Relaxed structures from a DFT study of the ligand transfer O* + Hhfac → O-H* + hfac*, which hands hfac to a top Zr atom (originally bonded to 6 O) on bare monoclinic ZrO2(-111)

They can include metastable forms and reference structures, such as a clean host or a free molecule. Learned potentials proposed many of the starting structures, and made any amorphous part.

A slab (C5F6H2O74Zr36), relaxed in r2SCAN+rVV10 with the first 36 atoms held:
123
Lattice="11.9703 0 0 -4.9808 11.1149 0 0 0 27.5" pbc="T T F"
O 8.003 3.232 6
O 2.352 6.937 6
O -3.298 10.642 6
O 10.682 0.442 6.446
O 5.031 4.147 6.446
O -0.619 7.852 6.446
O 4.436 0.532 6.537
O -1.214 4.237 6.537
O 5.106 7.942 6.537
O 8.232 0.659 6.926
Zr 9.528 2.347 6.899
O 2.582 4.364 6.926
Zr 3.877 6.052 6.899
O -3.069 8.069 6.926
Zr -1.773 9.757 6.899
O 1.8 2.027 7.142
O 8.12 5.732 7.142
O 2.47 9.437 7.142
Zr 3.832 2.599 7.155
Zr -1.819 6.304 7.155
Zr 4.501 10.009 7.155
Zr 6.307 0.128 7.431
Zr 0.589 0.353 7.428
Zr 0.657 3.833 7.431
Zr 6.909 4.058 7.428
Zr 6.976 7.538 7.431
Zr 1.258 7.763 7.428
O 5.876 2.143 7.948
O 0.226 5.848 7.948
O 6.546 9.553 7.948
O -0.562 2.257 8.149
O 5.758 5.962 8.149
O 0.108 9.667 8.149
O 8.593 3.098 8.498
O 2.943 6.803 8.498
O -2.708 10.508 8.498
O 3.771 2.956 9.129
O -1.879 6.637 9.139
O 4.44 10.368 9.14
O 6.695 0.211 9.515
O 1.03 3.921 9.512
O 7.369 7.609 9.51
O 0.239 0.306 9.737
O 6.567 4.003 9.738
O 0.919 7.721 9.732
Zr -0.111 5.771 10.048
Zr 6.214 9.473 10.033
Zr 5.546 2.07 10.06
O 4.257 0.469 10.217
O 4.927 7.879 10.186
Zr -0.275 2.295 10.315
O -1.399 4.173 10.268
Zr 6.044 5.982 10.288
Zr 0.393 9.7 10.287
Zr 8.613 3.566 10.543
Zr 2.974 7.327 10.506
Zr -2.686 11.022 10.506
O 9.738 1.71 10.594
O 4.091 5.435 10.599
O -1.572 9.13 10.571
Zr 2.8 3.834 10.743
Zr -2.847 7.541 10.744
Zr 8.438 0.138 10.776
O 1.777 1.896 11.068
O 8.119 5.556 11.1
O 2.454 9.317 11.091
O 7.293 1.979 11.312
O 1.65 5.693 11.284
O -4.006 9.395 11.284
O 4.525 2.951 11.633
O -1.058 6.695 11.656
O 5.237 10.327 11.653
O 6.079 6.514 12.298
O 0.386 10.128 12.321
O -0.289 2.723 12.354
O 3.257 7.348 12.633
O -2.395 11.033 12.637
O 8.931 3.552 12.793
O -3.184 7.475 12.827
O 8.161 0.086 12.898
O 2.456 3.762 12.856
Zr 7.758 5.526 13.348
Zr 1.417 1.823 13.371
Zr 2.052 5.794 13.353
Zr 2.099 9.262 13.389
Zr -3.594 9.463 13.365
Zr 7.618 2.063 13.502
O 6.482 3.882 13.503
Zr 4.466 3.292 13.63
Zr -1.135 7.061 13.632
Zr 5.242 10.57 13.623
O 0.249 0.116 13.723
O 5.679 1.521 13.682
O 0.925 7.586 13.732
O 0.111 5.266 13.825
Zr 5.125 7.194 13.907
O 6.456 8.876 13.866
Zr -0.539 10.964 13.895
Zr -1.113 3.658 13.993
O 3.891 5.391 14.255
O -2.34 5.56 14.311
O -1.741 9.073 14.28
O 9.705 1.453 14.419
O 3.293 1.723 14.352
O 3.995 9.097 14.364
O 0.416 2.695 14.815
O 6.655 6.302 14.805
O 1.03 10.144 14.801
H 9.727 1.622 15.372
O 7.59 2.414 15.659
F 4.945 3.539 16.097
O 10.029 3.608 16.101
C 7.236 3.178 16.596
C 9.34 4.363 16.815
F -0.789 5.884 16.765
C 5.781 2.991 17.046
F 5.466 1.706 17.141
C 8.004 4.159 17.196
F -2.725 6.699 17.294
C -1.941 5.62 17.391
H 7.552 4.823 17.917
F 5.49 3.598 18.19
F -1.666 5.427 18.693

A slab (C5F6H2O74Zr36), relaxed in r2SCAN+rVV10 with the first 36 atoms held:
123
Lattice="11.9703 0 0 -4.9808 11.1149 0 0 0 27.5" pbc="T T F"
O 8.003 3.232 6
O 2.352 6.937 6
O -3.298 10.642 6
O 10.682 0.442 6.446
O 5.031 4.147 6.446
O -0.619 7.852 6.446
O 4.436 0.532 6.537
O -1.214 4.237 6.537
O 5.106 7.942 6.537
O 8.232 0.659 6.926
Zr 9.528 2.347 6.899
O 2.582 4.364 6.926
Zr 3.877 6.052 6.899
O -3.069 8.069 6.926
Zr -1.773 9.757 6.899
O 1.8 2.027 7.142
O 8.12 5.732 7.142
O 2.47 9.437 7.142
Zr 3.832 2.599 7.155
Zr -1.819 6.304 7.155
Zr 4.501 10.009 7.155
Zr 6.307 0.128 7.431
Zr 0.589 0.353 7.428
Zr 0.657 3.833 7.431
Zr 6.909 4.058 7.428
Zr 6.976 7.538 7.431
Zr 1.258 7.763 7.428
O 5.876 2.143 7.948
O 0.226 5.848 7.948
O 6.546 9.553 7.948
O -0.562 2.257 8.149
O 5.758 5.962 8.149
O 0.108 9.667 8.149
O 8.593 3.098 8.498
O 2.943 6.803 8.498
O -2.708 10.508 8.498
O 3.771 2.956 9.129
O -1.879 6.637 9.138
O 4.44 10.367 9.14
O 6.695 0.212 9.515
O 1.03 3.921 9.512
O 7.368 7.609 9.51
O 0.239 0.306 9.737
O 6.567 4.003 9.738
O 0.919 7.721 9.732
Zr -0.111 5.771 10.048
Zr 6.214 9.473 10.033
Zr 5.546 2.07 10.06
O 4.257 0.469 10.217
O 4.927 7.879 10.186
Zr -0.275 2.295 10.315
O -1.399 4.173 10.268
Zr 6.044 5.982 10.288
Zr 0.393 9.7 10.287
Zr 8.613 3.566 10.543
Zr 2.974 7.326 10.506
Zr -2.686 11.022 10.506
O 9.738 1.71 10.594
O 4.092 5.435 10.599
O -1.571 9.13 10.571
Zr 2.8 3.834 10.743
Zr -2.847 7.541 10.744
Zr 8.438 0.138 10.776
O 1.776 1.896 11.069
O 8.119 5.556 11.099
O 2.454 9.317 11.091
O 7.293 1.979 11.313
O 1.65 5.692 11.284
O -4.006 9.395 11.284
O 4.525 2.95 11.634
O -1.058 6.695 11.655
O 5.237 10.327 11.653
O 6.079 6.514 12.298
O 0.387 10.129 12.321
O -0.29 2.722 12.355
O 3.257 7.348 12.633
O -2.395 11.033 12.637
O 8.931 3.553 12.792
O -3.184 7.475 12.827
O 8.161 0.086 12.898
O 2.456 3.762 12.856
Zr 7.758 5.527 13.348
Zr 1.417 1.823 13.372
Zr 2.052 5.794 13.353
Zr 2.099 9.262 13.389
Zr -3.594 9.463 13.365
Zr 7.618 2.063 13.501
O 6.482 3.882 13.503
Zr 4.466 3.292 13.63
Zr -1.135 7.06 13.632
Zr 5.242 10.57 13.623
O 0.249 0.116 13.725
O 5.679 1.521 13.685
O 0.925 7.586 13.732
O 0.111 5.265 13.824
Zr 5.125 7.194 13.907
O 6.456 8.876 13.866
Zr -0.538 10.964 13.895
Zr -1.113 3.658 13.993
O 3.891 5.391 14.256
O -2.34 5.56 14.312
O -1.741 9.073 14.28
O 9.705 1.454 14.419
O 3.293 1.722 14.352
O 3.995 9.097 14.365
O 0.417 2.696 14.815
O 6.655 6.302 14.805
O 1.03 10.144 14.801
H 9.725 1.624 15.371
O 7.591 2.415 15.66
F 4.946 3.537 16.096
O 10.03 3.607 16.101
C 7.237 3.179 16.596
C 9.342 4.361 16.816
F -0.786 5.882 16.764
C 5.783 2.993 17.047
F 5.469 1.707 17.146
C 8.006 4.16 17.197
F -2.719 6.694 17.313
C -1.934 5.614 17.397
H 7.555 4.823 17.918
F 5.491 3.602 18.19
F -1.65 5.41 18.695

A slab (C5F6H2O74Zr36), relaxed in r2SCAN+rVV10 with the first 36 atoms held:
123
Lattice="11.9703 0 0 -4.9808 11.1149 0 0 0 27.5" pbc="T T F"
O 8.003 3.232 6
O 2.352 6.937 6
O -3.298 10.642 6
O 10.682 0.442 6.446
O 5.031 4.147 6.446
O -0.619 7.852 6.446
O 4.436 0.532 6.537
O -1.214 4.237 6.537
O 5.106 7.942 6.537
O 8.232 0.659 6.926
Zr 9.528 2.347 6.899
O 2.582 4.364 6.926
Zr 3.877 6.052 6.899
O -3.069 8.069 6.926
Zr -1.773 9.757 6.899
O 1.8 2.027 7.142
O 8.12 5.732 7.142
O 2.47 9.437 7.142
Zr 3.832 2.599 7.155
Zr -1.819 6.304 7.155
Zr 4.501 10.009 7.155
Zr 6.307 0.128 7.431
Zr 0.589 0.353 7.428
Zr 0.657 3.833 7.431
Zr 6.909 4.058 7.428
Zr 6.976 7.538 7.431
Zr 1.258 7.763 7.428
O 5.876 2.143 7.948
O 0.226 5.848 7.948
O 6.546 9.553 7.948
O -0.562 2.257 8.149
O 5.758 5.962 8.149
O 0.108 9.667 8.149
O 8.593 3.098 8.498
O 2.943 6.803 8.498
O -2.708 10.508 8.498
O 3.777 2.98 9.133
O -1.874 6.661 9.138
O 4.447 10.377 9.138
O 6.695 0.216 9.512
O 1.048 3.924 9.514
O 7.367 7.621 9.51
O 0.245 0.308 9.744
O 6.565 4.018 9.736
O 0.911 7.715 9.734
Zr -0.105 5.768 10.05
Zr 6.211 9.483 10.045
Zr 5.536 2.077 10.07
O 4.246 0.468 10.172
O -1.4 4.177 10.195
O 4.915 7.885 10.176
Zr -0.271 2.305 10.303
Zr 6.036 6 10.293
Zr 0.395 9.712 10.283
Zr 8.618 3.582 10.503
Zr 2.962 7.326 10.5
Zr -2.68 11.024 10.517
O 9.752 1.722 10.608
O 4.102 5.441 10.638
O -1.558 9.132 10.601
Zr -2.841 7.554 10.744
Zr 8.442 0.14 10.765
Zr 2.819 3.825 10.771
O 1.779 1.899 11.081
O 8.115 5.587 11.073
O 2.445 9.313 11.063
O 7.313 1.987 11.287
O 1.652 5.693 11.303
O -4.004 9.384 11.295
O 4.51 2.887 11.656
O -1.083 6.647 11.667
O 5.227 10.332 11.67
O -0.235 2.845 12.324
O 6.129 6.619 12.306
O 0.413 10.243 12.301
O 3.275 7.383 12.63
O -2.384 11.033 12.64
O 8.943 3.662 12.663
O 8.103 0.083 12.865
O 2.494 3.787 12.899
O -3.186 7.45 12.852
Zr 7.849 5.479 13.237
O 6.476 3.964 13.271
Zr 1.456 1.836 13.359
Zr 7.696 2.104 13.424
Zr 2.026 5.792 13.375
Zr 2.093 9.298 13.363
Zr -3.607 9.462 13.376
O 0.246 0.147 13.631
Zr -1.127 7.023 13.646
O 0.902 7.603 13.616
Zr 5.208 10.723 13.641
Zr 4.52 3.337 13.702
Zr 5.052 7.315 13.817
O 5.787 1.567 13.86
Zr -0.521 10.994 13.906
Zr -1.16 3.534 13.969
O 0.132 5.264 13.951
O 6.469 8.894 13.969
O 9.694 1.586 14.164
O 3.318 1.719 14.308
O -2.333 5.481 14.326
O 3.919 5.489 14.262
O -1.734 9.069 14.264
O 3.985 9.162 14.331
O 0.392 2.651 14.809
O 1.019 10.103 14.8
O 6.61 6.241 14.896
O 7.965 3.229 15.387
H 6.292 5.483 15.405
O 5.168 3.432 15.844
C 7.912 2.839 16.582
F 10.213 3.429 16.646
F 4.267 0.653 16.846
C 5.486 2.673 16.783
F 9.678 1.431 17.317
F 3.166 2.476 17.287
C 6.776 2.465 17.29
C 9.272 2.705 17.295
C 4.336 1.877 17.436
H 6.892 1.982 18.25
F 9.229 3.147 18.554
F 4.545 1.665 18.743
